Relaxed structures: amorphous SiO2/HfO2 with an oxide layer of 75% Pa and 25% Li

Each slab has the added oxide between SiO2 below and HfO2 above. Learned potentials melted, quenched and relaxed it. DFT then relaxed only its middle, for up to 12 steps.

A slab (Hf24Li2O112Pa6Si24), relaxed in r2SCAN:
168
Lattice="10.5 0 0 0 10.5 0 0 0 29" pbc="T T F"
O 3.967 4.629 5.163
O 3.258 1.998 5.398
O 1.226 3.705 5.454
O 4.621 7.228 5.496
Si 2.859 3.557 5.758
O 6.643 5.344 5.826
Si 5.016 5.669 5.91
O 9.648 1.973 6.227
O 9.304 4.615 6.206
O 6.356 9.007 6.16
O 3.869 9.921 6.215
O 8.404 7.239 6.264
Si 10.417 3.417 6.437
Si 4.815 8.59 6.43
O 8.76 9.915 6.388
Si 3.644 0.997 6.645
Si 8.084 5.656 6.591
Si 7.81 8.662 6.792
Si 8.967 0.831 7.175
O 5.014 1.647 7.234
O 2.965 3.715 7.369
O 4.716 5.544 7.488
O 7.546 1.38 7.734
O 2.458 1.23 7.787
O 0.539 3.223 7.956
O 4.599 8.04 7.959
O 2.336 6.853 8.143
O 8.011 5.58 8.219
Si 2.073 2.758 8.322
Si 6.07 1.26 8.381
Si 3.93 6.607 8.386
O 7.625 8.585 8.426
O 9.85 0.458 8.47
O 5.637 10.237 8.749
O 10.43 6.488 8.943
O 0.984 8.976 9.035
Si 1.23 7.385 9.216
Si 9.211 5.476 9.448
Si 6.733 9.34 9.546
O 5.814 2.28 9.613
O 2.449 3.334 9.749
Si 0.186 10.317 9.671
O 4.219 6.14 9.883
O 9.767 3.993 10.114
O 0.676 1.331 10.244
O 6.039 8.251 10.482
O 7.447 10.431 10.511
O 8.523 6.211 10.725
O 1.654 7.144 10.765
O 9.978 9.61 10.949
Si 10.364 2.633 10.989
Si 5.463 2.668 11.134
Si 2.66 3.338 11.33
O 5.675 4.299 11.318
Si 4.568 5.489 11.288
O 3.64 8.664 11.465
O 3.909 2.315 11.566
O 3.212 4.775 11.849
Si 5.166 8.254 11.83
O 9.222 1.998 11.911
O 1.168 3.134 11.966
Si 2.309 7.938 12.013
O 6.474 2.054 12.181
O 5.207 6.649 12.212
Si 8.615 6.84 12.197
O 8.285 8.438 12.264
Si 10.088 8.862 12.429
Pa 7.776 0.383 12.577
O 1.283 9.045 12.607
O 10.149 7.166 12.767
O 5.684 9.25 12.975
O 2.717 6.955 13.226
O 7.942 5.836 13.257
O 9.812 9.961 13.619
O 3.044 10.453 14.171
O 6.799 0.607 14.27
Pa 6.538 4.533 14.286
Li 1.524 3.225 14.402
O 5.218 3.109 14.494
Hf 1.21 10.155 14.705
O 5.094 5.979 14.759
Hf 4.95 10.164 14.786
O 0.49 1.659 15.009
Pa 3.018 6.553 15.246
O 1.151 7.844 15.242
O 0.881 5.193 15.418
O 2.9 3.928 15.647
Pa 9.864 6.607 15.574
O 8.608 8.178 15.573
O 8.699 3.046 15.733
O 4.148 8.414 15.771
O 7.9 5.559 15.853
Si 9.788 1.878 16.091
O 4.472 0.985 16.242
Li 6.221 6.554 16.275
O 8.985 0.499 16.363
O 6.323 9.629 16.364
Hf 4.488 2.942 16.464
O 5.97 4.423 16.564
O 1.271 10.04 16.645
O 2.779 5.966 17.29
Hf 7.851 4.059 17.354
Hf 1.458 4.331 17.355
Pa 8.18 9.324 17.376
O 10.446 2.431 17.546
O 9.929 5.147 17.535
O 10.036 7.736 17.739
O 6.584 2.467 17.789
O 6.417 7.565 17.831
O 2.959 2.995 17.943
Pa 4.841 9.184 17.974
O 2.889 8.322 18.27
Hf 1.016 9.222 18.395
O 9.661 10.187 18.814
O 6.821 10.131 18.863
O 4.417 0.457 18.998
O 7.898 5.197 19.06
O 1.325 5.332 19.213
O 4.668 5.538 19.343
Hf 9.878 6.415 19.34
O 1.532 0.338 19.416
Hf 2.965 6.551 19.404
Hf 6.362 1.52 19.472
Hf 10.162 1.526 19.469
Hf 2.976 1.795 19.545
Hf 6.404 6.49 19.559
O 8.299 2.303 19.872
O 8.288 7.639 19.931
O 4.837 8.028 19.942
O 1.184 2.75 20.021
O 1.048 7.778 19.955
O 4.778 2.675 20.058
O 2.992 1.415 21.619
O 6.489 1.417 21.617
O 9.988 1.415 21.614
O 2.992 6.665 21.617
O 6.485 6.666 21.619
O 9.99 6.664 21.614
O 2.993 3.942 21.81
O 6.486 3.943 21.811
O 9.991 3.94 21.809
O 2.992 9.192 21.81
O 6.488 9.194 21.808
O 9.99 9.192 21.809
Hf 1.242 2.826 22.097
Hf 4.739 2.825 22.101
Hf 8.239 2.826 22.099
Hf 1.24 8.078 22.096
Hf 4.74 8.075 22.099
Hf 8.239 8.077 22.098
Hf 2.992 0.161 23.201
Hf 6.491 0.163 23.201
Hf 9.991 0.164 23.198
Hf 2.992 5.412 23.201
Hf 6.489 5.411 23.203
Hf 9.991 5.412 23.198
O 1.236 1.457 23.571
O 4.744 1.456 23.577
O 8.242 1.456 23.573
O 1.243 4.264 23.624
O 4.738 4.261 23.632
O 8.239 4.262 23.625
O 1.237 6.706 23.567
O 4.74 6.705 23.575
O 8.242 6.703 23.568
O 1.243 9.516 23.622
O 4.741 9.513 23.628
O 8.239 9.514 23.624

A slab (Hf24Li2O112Pa6Si24), relaxed in r2SCAN:
168
Lattice="10.5 0 0 0 10.5 0 0 0 30" pbc="T T F"
O 2.502 4.258 5.451
O 5.231 5.897 5.673
O 10.445 3.09 5.869
Si 3.899 4.96 6.1
O 7.493 2.953 6.295
O 7.966 6.501 6.33
O 4.702 3.563 6.428
Si 1.437 3.488 6.464
Si 9.06 3.06 6.81
Si 6.396 6.218 6.817
O 0.376 6.528 6.843
O 2.119 2.193 7.128
O 3.147 6.063 7.073
Si 6.14 3.351 7.177
Si 9.309 6.097 7.213
O 9.16 4.525 7.454
O 5.918 7.503 7.673
O 9.197 1.808 7.843
O 1.319 4.409 7.824
O 6.425 4.864 7.754
Si 1.668 5.991 7.763
O 5.834 2.175 8.247
O 5.696 10.062 8.411
O 3.481 0.656 8.493
Si 2.323 1.757 8.68
O 9.209 6.753 8.661
Si 6.169 8.598 8.832
Si 5.029 0.92 8.911
O 7.749 8.847 9.024
O 0.892 1.212 9.202
O 1.892 6.64 9.243
Si 9.854 1.72 9.325
Si 8.406 7.555 9.802
O 2.998 2.649 9.917
O 5.274 8.187 10.096
O 9.358 0.377 10.181
O 9.631 3.04 10.228
O 1.09 9.008 10.427
O 5.153 1.139 10.506
O 7.274 6.752 10.678
Si 1.58 7.402 10.703
O 9.251 8.293 10.896
Si 10.167 9.605 10.938
Si 4.001 2.13 11.122
O 4.957 5.686 11.157
Si 5.744 7.087 11.176
Li 7.541 0.924 11.411
O 0.649 6.497 11.568
O 2.976 7.619 11.567
O 4.83 3.289 11.805
Si 9.539 3.316 11.855
O 3.235 1.347 12.27
O 9.139 4.816 12.274
O 8.469 2.275 12.437
Si 4.641 4.749 12.438
Li 1.313 5.042 12.366
O 0.571 3.058 12.488
O 10.039 9.955 12.51
O 5.341 7.732 12.628
Si 3.729 7.949 12.944
O 7.453 0 13.009
O 3.2 4.942 13.127
O 3.465 9.492 13.35
Si 8.71 9.534 13.389
O 8.496 7.949 13.512
Si 3.007 0.503 13.623
O 5.811 4.921 13.562
O 1.452 0.837 13.895
Si 0.941 2.379 13.954
Pa 9.032 5.949 14.105
Hf 8.001 1.643 14.352
O 0.611 5.634 14.398
O 3.384 7.253 14.382
O 6.053 2.366 14.633
O 7.954 3.976 14.646
O 10.021 2.309 14.736
O 2.007 3.224 14.846
Si 6.347 3.967 14.776
O 8.997 10.262 14.826
O 3.852 0.82 14.963
Hf 2.448 5.51 15.018
O 8.271 6.361 15.914
O 6.499 9.347 15.979
O 5.598 4.392 16.134
O 10.242 8.307 16.236
Pa 4.51 9.095 16.179
O 8.226 1.492 16.468
Pa 3.971 2.455 16.517
O 2.348 9.322 16.52
O 3.01 4.578 16.745
O 4.982 7.17 16.733
O 1.897 6.771 16.77
O 9.684 4.321 16.866
Si 1.172 8.242 16.933
Pa 8.534 9.748 16.924
Pa 10.23 2.405 17.042
O 5.012 0.687 17.279
O 10.374 0.372 17.448
O 2.371 1.565 17.384
Hf 5.438 5.63 17.941
Hf 8.893 6.008 17.855
O 8.267 7.926 18.054
O 4.675 3.477 18.384
O 7.331 4.848 18.436
O 1.07 3.619 18.506
Hf 2.008 5.423 18.465
O 0.975 8.677 18.535
O 0.202 6.231 18.626
O 4.037 9.098 18.581
O 7.333 10.05 18.805
Hf 2.091 10.45 18.878
O 9.198 2.338 19.073
O 3.865 5.929 19.067
Hf 5.439 0.088 19.224
O 5.959 7.068 19.447
O 3.662 1.083 19.732
O 0.927 1.04 19.947
Pa 7.559 3.286 20.012
O 6.084 1.765 20.133
O 8.884 6.7 20.142
Hf 7.57 8.244 20.07
Hf 3.91 7.75 20.21
Hf 0.507 2.874 20.276
Hf 4.164 2.921 20.261
O 2.056 6.727 20.272
Hf 0.223 7.665 20.251
O 2.367 3.825 20.66
O 9.37 9.176 20.718
O 2.446 9.273 20.657
O 5.692 9.251 20.75
O 9.382 4.075 20.802
O 5.774 4.213 20.756
O 0.568 2.818 22.373
O 4.066 2.818 22.374
O 7.568 2.82 22.372
O 0.569 8.068 22.375
O 4.067 8.068 22.376
O 7.571 8.069 22.375
O 0.572 0.094 22.569
O 4.071 0.094 22.57
O 7.572 0.095 22.567
O 0.574 5.345 22.57
O 4.072 5.344 22.569
O 7.573 5.347 22.567
Hf 2.322 4.23 22.859
Hf 5.822 4.231 22.857
Hf 9.322 4.232 22.857
Hf 2.321 9.48 22.861
Hf 5.821 9.482 22.858
Hf 9.321 9.481 22.86
Hf 0.572 1.567 23.957
Hf 4.072 1.567 23.958
Hf 7.573 1.567 23.956
Hf 0.574 6.816 23.96
Hf 4.074 6.815 23.96
Hf 7.574 6.816 23.959
O 2.318 2.86 24.332
O 5.819 2.861 24.328
O 9.319 2.861 24.329
O 2.319 8.11 24.335
O 5.82 8.111 24.331
O 9.322 8.111 24.333
O 2.323 0.418 24.384
O 5.824 0.42 24.382
O 9.322 0.419 24.383
O 2.325 5.668 24.384
O 5.825 5.669 24.383
O 9.323 5.67 24.383

A slab (Hf24Li2O112Pa6Si24), relaxed in r2SCAN:
168
Lattice="10.5 0 0 0 10.5 0 0 0 29" pbc="T T F"
O 4.016 4.548 5.238
O 9.2 5.596 5.309
O 5.059 8.904 5.318
O 6.581 5.103 5.444
O 1.372 5.433 5.357
O 3.246 7.139 5.417
O 7.426 7.683 5.483
O 5.934 2.507 5.601
O 7.062 10.428 5.556
O 8.515 2.015 5.705
O 2.529 9.743 5.696
Si 2.9 5.617 5.825
O 0.161 3.307 5.877
Si 5.436 4.038 5.909
Si 7.759 6.128 5.892
O 0.315 0.647 6.007
Si 0.003 4.905 6.031
Si 3.629 8.592 5.989
Si 6.535 8.962 5.984
Si 7.073 1.446 6.135
Si 9.963 1.967 6.407
Si 1.467 10.311 6.78
O 5.168 4.098 7.524
O 2.956 5.472 7.45
O 7.894 6.068 7.503
O 0.84 8.974 7.499
O 10.377 5.223 7.629
O 3.792 8.636 7.625
O 6.391 8.9 7.623
O 7.075 1.338 7.753
O 2.117 0.875 7.854
O 9.82 1.981 8.027
O 5.305 6.587 7.984
Si 4.356 5.309 8.248
O 4.625 1.343 8.333
Si 5.158 8.145 8.366
Si 9.157 5.873 8.482
Si 5.96 2.184 8.783
Si 3.157 1.321 8.906
O 7.024 3.402 9.038
O 9.736 7.402 8.969
Si 0.083 8.811 8.98
O 2.838 2.888 9.127
O 9.671 10.168 9.267
Si 9.88 1.285 9.457
O 8.892 4.921 9.775
O 4.118 4.956 9.832
O 5.195 8.443 9.947
O 3.212 0.257 10.105
O 0.82 1.568 10.153
O 1.208 8.932 10.196
O 5.154 2.553 10.3
Si 3.781 3.426 10.332
Si 8.061 3.586 10.25
O 8.841 2.137 10.369
Si 2.284 9.819 11.036
Si 1.465 1.92 11.609
O 2.759 3.007 11.577
Si 4.984 8.61 11.562
O 7.374 3.789 11.69
O 3.349 8.874 11.805
O 2.103 6.271 12.146
O 1.76 0.402 12.165
O 5.812 9.857 12.19
O 5.13 7.263 12.406
O 0.391 2.689 12.485
O 9.748 6.025 12.639
O 7.36 1.386 12.867
O 8.232 9.229 12.952
Si 7.206 3.022 13.128
Pa 0.98 4.821 13.117
Si 7.039 10.297 13.21
Li 9.438 1.82 13.343
Pa 3.373 7.031 13.762
O 5.865 3.432 13.895
O 3.03 4.756 13.893
O 8.518 3.441 13.985
Pa 9.147 7.465 13.989
O 0.129 8.993 14.392
O 1.206 6.458 14.565
O 4.107 8.839 14.752
O 6.65 10.245 14.825
Li 3.225 0.143 14.889
O 9.282 0.83 14.888
O 7.35 7.434 14.932
O 0.594 3.673 15.025
O 4.793 6.214 15.036
O 3.404 2.304 15.116
Hf 4.458 4.029 15.147
Si 10.472 10.303 15.322
O 1.404 0.513 15.535
O 9.476 5.804 15.523
Hf 5.779 8.285 15.748
Hf 9.21 3.757 15.882
Hf 1.802 2.423 16.25
Hf 7.817 0.537 16.489
O 7.682 2.639 16.572
Hf 0.874 6 16.599
O 2.276 7.428 16.684
O 9.696 9.749 16.685
O 2.295 4.465 16.796
O 10.298 2.225 17
O 4.78 3.788 17.111
O 6.845 9.303 17.246
O 5.123 7.397 17.384
O 6.208 1.142 17.747
O 9.962 4.586 17.719
O 6.94 5.031 17.898
O 10.187 7.224 18.022
O 3.139 9.756 18.026
O 2.708 2.186 18.085
Hf 6.309 3.094 18.255
Pa 3.205 7.688 18.5
O 8.557 0.536 18.613
Hf 3.12 4.194 18.743
O 1.731 5.881 18.821
Pa 9.971 9.267 18.837
Hf 9.953 2.233 18.94
Pa 6.482 6.501 19.148
Hf 6.361 10.137 19.146
O 0.69 0.61 19.212
O 4.345 5.877 19.199
Hf 2.917 0.628 19.361
Hf 10.226 5.545 19.374
O 8.204 3.061 19.574
O 4.787 3.328 19.644
O 1.02 3.481 19.651
O 1.297 8.52 19.688
O 5.07 8.476 19.666
O 8 8.681 19.655
O 4.789 0.661 19.797
O 8.363 6.14 19.812
O 2.974 4.662 21.277
O 6.476 4.663 21.277
O 9.975 4.662 21.276
O 2.973 9.915 21.289
O 6.476 9.913 21.287
O 9.973 9.914 21.292
O 2.975 2.134 21.476
O 6.472 2.135 21.477
O 9.973 2.135 21.478
O 2.974 7.388 21.481
O 6.473 7.387 21.48
O 9.974 7.387 21.482
Hf 1.224 3.249 21.758
Hf 4.724 3.248 21.761
Hf 8.223 3.249 21.759
Hf 1.224 8.502 21.774
Hf 4.725 8.5 21.771
Hf 8.224 8.501 21.772
Hf 2.974 0.665 22.871
Hf 6.473 0.663 22.87
Hf 9.972 0.667 22.872
Hf 2.974 5.91 22.863
Hf 6.473 5.91 22.863
Hf 9.973 5.909 22.863
O 1.223 4.614 23.233
O 4.725 4.614 23.234
O 8.226 4.615 23.233
O 1.225 9.868 23.248
O 4.728 9.866 23.245
O 8.222 9.868 23.248
O 1.224 1.81 23.288
O 4.722 1.808 23.291
O 8.222 1.81 23.289
O 1.224 7.054 23.292
O 4.722 7.054 23.293
O 8.222 7.055 23.292

A slab (Hf24Li2O112Pa6Si24), relaxed in r2SCAN:
168
Lattice="10.5 0 0 0 10.5 0 0 0 29" pbc="T T F"
O 6.726 3.791 5.038
O 4.233 2.712 5.108
O 1.91 1.123 5.497
O 9.252 4.657 5.534
Si 5.255 3.833 5.723
O 4.84 5.424 5.702
O 0.233 6.815 5.851
O 0.331 9.541 5.873
Si 3.357 1.663 6.024
Si 7.985 3.82 6.066
O 4.16 0.255 6.252
O 8.543 8.26 6.327
O 8.288 2.269 6.384
Si 10.364 5.351 6.489
Si 10.164 8.204 6.486
Si 1.011 0.326 6.599
O 1.026 4.237 6.632
O 6.202 9.382 6.726
O 4.175 7.852 6.858
Si 4.406 6.244 7.067
Si 4.647 9.438 7.105
O 10.489 1.35 7.304
O 2.946 2.609 7.305
O 5.408 3.419 7.32
Si 7.622 9.087 7.379
O 7.623 4.59 7.456
O 3.037 5.492 7.458
Si 8.918 1.454 7.623
Si 2.288 4.052 7.633
O 8.337 10.475 7.716
O 1.908 10.267 7.823
O 9.9 5.67 8.022
O 10.433 8.205 8.1
Si 6.268 4.406 8.309
O 5.475 5.844 8.276
O 4.267 9.809 8.646
O 7.386 8.302 8.765
O 8.599 2.178 9.02
Si 10.288 6.881 9.027
Si 2.805 10.299 9.134
O 2.172 3.818 9.259
O 2.99 1.284 9.622
O 6.717 3.964 9.758
O 1.029 6.431 9.977
O 9.131 7.127 10.134
Si 2.841 2.721 10.255
Si 7.857 2.902 10.261
Si 7.864 8.13 10.317
O 2.13 9.441 10.316
O 4.342 3.066 10.8
O 6.816 1.861 11.031
O 6.641 7.311 11.051
O 4.077 8.046 11.205
O 8.166 9.425 11.188
O 8.835 3.642 11.278
O 1.919 2.513 11.566
Si 1.089 6.255 11.598
Li 6.818 0.036 11.719
Si 2.683 8.739 11.661
Si 5.469 2.466 11.796
O 2.105 5.051 11.984
Si 5.402 7.613 12.018
O 1.616 7.66 12.194
O 10.215 5.941 12.409
O 5.059 1.18 12.69
Si 1.896 3.618 12.726
O 5.968 3.724 12.683
O 5.024 6.226 12.78
Li 9.098 9.395 12.873
O 2.908 9.743 12.911
O 5.668 8.788 13.132
Pa 9.141 4.38 13.308
O 0.528 3.466 13.531
Si 5.901 5.1 13.492
O 8.277 2.578 13.759
O 3.15 3.373 13.761
O 7.35 5.568 13.947
O 8.347 8.24 14.186
Pa 4.452 10.273 14.27
O 9.612 0.268 14.405
O 2.457 5.639 14.842
O 5.063 4.812 14.906
Si 3.431 4.394 14.984
O 6.705 10.487 14.958
Hf 8.135 1.369 15.264
Pa 7.143 8.375 15.61
O 4.677 1.347 15.743
O 10.06 4.949 15.664
O 0.575 8.218 15.737
O 4.494 8.685 15.75
O 2.12 0.537 15.849
Hf 0.271 10.182 15.873
Hf 1.115 6.396 16.08
O 7.471 3.297 16.209
O 3.532 3.756 16.457
O 9.589 1.61 16.706
O 8.248 6.943 16.802
O 8.802 9.61 16.771
Hf 5.757 4.269 16.914
Pa 3.394 1.544 17.29
O 2.565 6.806 17.422
Pa 9.345 4.052 17.46
O 5.305 6.183 17.705
O 6.231 8.861 17.675
O 0.755 3.215 17.794
Hf 4.179 8.024 17.799
O 0.199 6.117 17.95
O 0.486 9.954 18.029
O 5.201 2.78 18.073
O 3.498 9.95 18.134
O 7.224 4.581 18.331
Pa 9.358 7.959 18.292
O 7.23 0.974 18.398
Hf 9.273 0.785 18.573
O 8.747 2.748 19.108
O 2.543 1.412 19.242
Hf 6.643 2.71 19.544
O 2.719 4.624 19.508
Hf 6.388 6.173 19.536
Hf 1.674 6.303 19.504
O 8.239 6.789 19.508
O 8.46 9.585 19.484
Hf 6.481 9.866 19.474
O 2.832 8.029 19.579
Hf 1.824 9.839 19.571
Hf 1.451 3.153 19.684
O 5.472 8.018 19.939
O 0.331 8.082 19.975
O 0.159 1.033 20.071
O 5.499 1.046 20.134
O 0.17 4.658 20.099
O 5.59 4.457 20.17
O 1.421 2.809 21.717
O 6.671 2.812 21.716
O 1.418 6.3 21.718
O 6.67 6.302 21.718
O 1.417 9.801 21.714
O 6.666 9.806 21.712
O 4.143 2.802 21.916
O 9.392 2.804 21.91
O 4.141 6.3 21.917
O 9.391 6.303 21.914
O 4.138 9.798 21.91
O 9.39 9.804 21.904
Hf 0.004 1.054 22.196
Hf 5.252 1.05 22.198
Hf 0.007 4.553 22.2
Hf 5.257 4.552 22.204
Hf 5.253 8.05 22.2
Hf 0.003 8.053 22.197
Hf 2.668 2.799 23.304
Hf 7.919 2.802 23.3
Hf 2.667 6.297 23.305
Hf 7.919 6.303 23.303
Hf 2.666 9.796 23.301
Hf 7.918 9.802 23.296
O 3.811 1.044 23.723
O 1.37 1.054 23.67
O 6.622 1.056 23.669
O 9.063 1.05 23.721
O 3.816 4.548 23.73
O 1.374 4.552 23.678
O 6.625 4.555 23.679
O 9.066 4.551 23.724
O 1.37 8.049 23.673
O 3.812 8.05 23.728
O 6.622 8.057 23.671
O 9.063 8.056 23.722

A slab (Hf24Li2O112Pa6Si24), relaxed in r2SCAN:
168
Lattice="10.5 0 0 0 10.5 0 0 0 30" pbc="T T F"
O 2.177 1.953 5.443
O 4.917 3.121 5.705
O 10.025 1.533 5.861
O 7.594 2.522 5.958
O 1.139 9.95 5.963
O 7.888 10.375 6.09
Si 1.027 1.058 6.222
Si 3.613 2.255 6.216
O 4.228 0.771 6.39
Si 8.544 1.323 6.506
Si 6.32 3.353 6.542
O 6.665 4.953 6.55
O 7.317 7.693 6.487
O 0.892 7.412 6.702
O 9.104 5.886 6.823
O 3.289 8.769 6.841
O 0.946 4.78 7.044
Si 1.653 8.799 7.011
Si 7.544 6.204 7.13
Si 7.343 9.203 7.09
Si 0.102 6.146 7.352
Si 4.272 9.977 7.36
O 3.107 3.1 7.516
O 5.803 9.532 7.482
O 1.308 1.248 7.827
O 6.145 2.661 8.021
Si 2.081 4.221 8.052
O 8.712 1.345 8.151
O 3.034 5.487 8.407
O 8.376 9.32 8.37
O 1.35 9.315 8.552
O 3.615 0.023 8.745
O 7.179 6.339 8.709
Si 2.012 0.276 8.938
O 10.498 6.438 8.931
Si 8.544 0.18 9.274
Si 5.686 3.18 9.511
O 1.343 3.745 9.454
O 5.148 4.686 9.465
Si 3.774 5.693 9.912
O 4.499 2.236 10.072
O 9.838 0.124 10.234
O 7.208 0.252 10.249
Si 6.573 6.512 10.173
Si 0.906 6.891 10.245
O 4.964 6.902 10.239
O 2.532 7.02 10.223
O 2.146 0.879 10.42
O 9.396 3.857 10.369
O 6.995 3.051 10.472
Li 3.892 8.453 10.578
Si 0.455 4.113 10.764
O 7.338 7.832 10.761
O 0.336 8.27 10.814
Si 3.654 1.233 11
O 4.613 10.383 11.117
Si 8.027 4.046 11.242
O 3.321 4.749 11.216
O 7.145 5.421 11.223
O 0.509 5.684 11.257
Si 10.233 9.602 11.429
Si 6.198 0.152 11.529
O 0.878 3.433 12.2
Si 7.601 8.329 12.264
O 8.964 9.207 12.345
O 6.275 1.473 12.426
O 0.76 10.325 12.441
O 3.423 1.821 12.472
O 6.441 9.409 12.532
O 8.529 4.008 12.787
Pa 3.126 3.893 13.181
O 7.692 7.24 13.444
O 4.461 5.704 13.459
Hf 10.27 4.344 13.822
O 0.619 8.006 13.802
Si 1.006 9.591 13.859
Si 6.212 1.798 14.028
O 1.732 5.26 14.09
O 5.501 3.275 14.161
Li 3.484 0.864 14.299
O 2.556 9.572 14.276
O 7.753 1.712 14.56
Pa 6.135 5.759 14.55
O 5.131 7.922 14.569
O 5.393 0.597 14.81
O 2.727 2.727 14.927
O 9.47 5.844 14.926
O 10.166 2.885 15.038
O 10.44 10.127 14.973
Pa 2.81 7.406 15.132
Pa 9.3 7.845 15.254
O 7.935 9.533 15.673
Pa 9.223 1.223 15.987
O 4.174 6.065 16.008
O 7.269 7.009 15.97
Pa 5.764 9.238 16.092
O 6.702 4.559 16.229
O 0.892 7.282 16.184
O 3.761 8.813 16.458
Hf 2.356 2.754 16.926
O 0.699 1.507 17.086
O 1.395 4.442 17.137
O 4.205 1.567 17.183
O 7.448 1.816 17.215
Hf 5.727 3.054 17.434
O 3.911 3.989 17.548
O 9.232 7.487 17.677
Hf 7.577 5.875 17.779
Hf 0.433 5.973 17.781
O 9.228 4.91 17.919
O 5.748 7.399 17.905
O 9.292 10.434 18.008
Hf 4.261 5.871 18.078
O 2.46 6.939 18.137
O 5.86 10.085 18.246
O 6.032 4.776 18.599
O 2.318 10.106 18.577
Hf 0.558 0.735 18.99
Hf 4.01 0.667 19.005
Hf 7.672 0.828 19.04
O 2.332 2.142 19.097
O 5.848 2.117 19.24
O 9.352 2.02 19.369
Hf 9.289 8.181 19.622
Hf 2.336 8.296 19.637
Hf 5.884 8.312 19.693
O 0.453 6.633 19.761
O 7.633 6.712 19.776
O 4.199 6.697 19.925
O 0.45 9.273 19.878
O 7.671 9.374 19.909
O 4.137 9.274 20.009
O 0.616 3.994 20.74
O 4.09 3.995 20.729
O 7.627 3.987 20.803
O 0.701 1.415 20.981
O 4.056 1.423 20.952
O 7.522 1.452 21.007
Hf 2.349 2.979 21.141
Hf 5.862 3.041 21.192
Hf 9.372 3.007 21.182
O 2.34 7.443 21.586
O 5.842 7.442 21.581
O 9.354 7.439 21.585
Hf 0.612 5.905 21.785
Hf 4.112 5.909 21.783
Hf 7.617 5.907 21.783
O 2.361 4.92 22.282
O 5.862 4.923 22.28
O 9.361 4.916 22.29
O 2.345 10.014 22.263
O 5.851 10.015 22.251
O 9.345 10.009 22.265
Hf 0.591 0.612 22.81
Hf 4.092 0.615 22.8
Hf 7.593 0.614 22.811
O 2.351 1.95 22.965
O 5.849 1.95 22.967
O 9.352 1.946 22.983
Hf 2.348 8.345 23.392
Hf 9.351 8.342 23.393
Hf 5.849 8.351 23.386
O 0.602 7.091 23.53
O 4.101 7.095 23.524
O 7.602 7.097 23.521
O 0.597 9.532 24.111
O 4.104 9.537 24.103
O 7.591 9.535 24.111
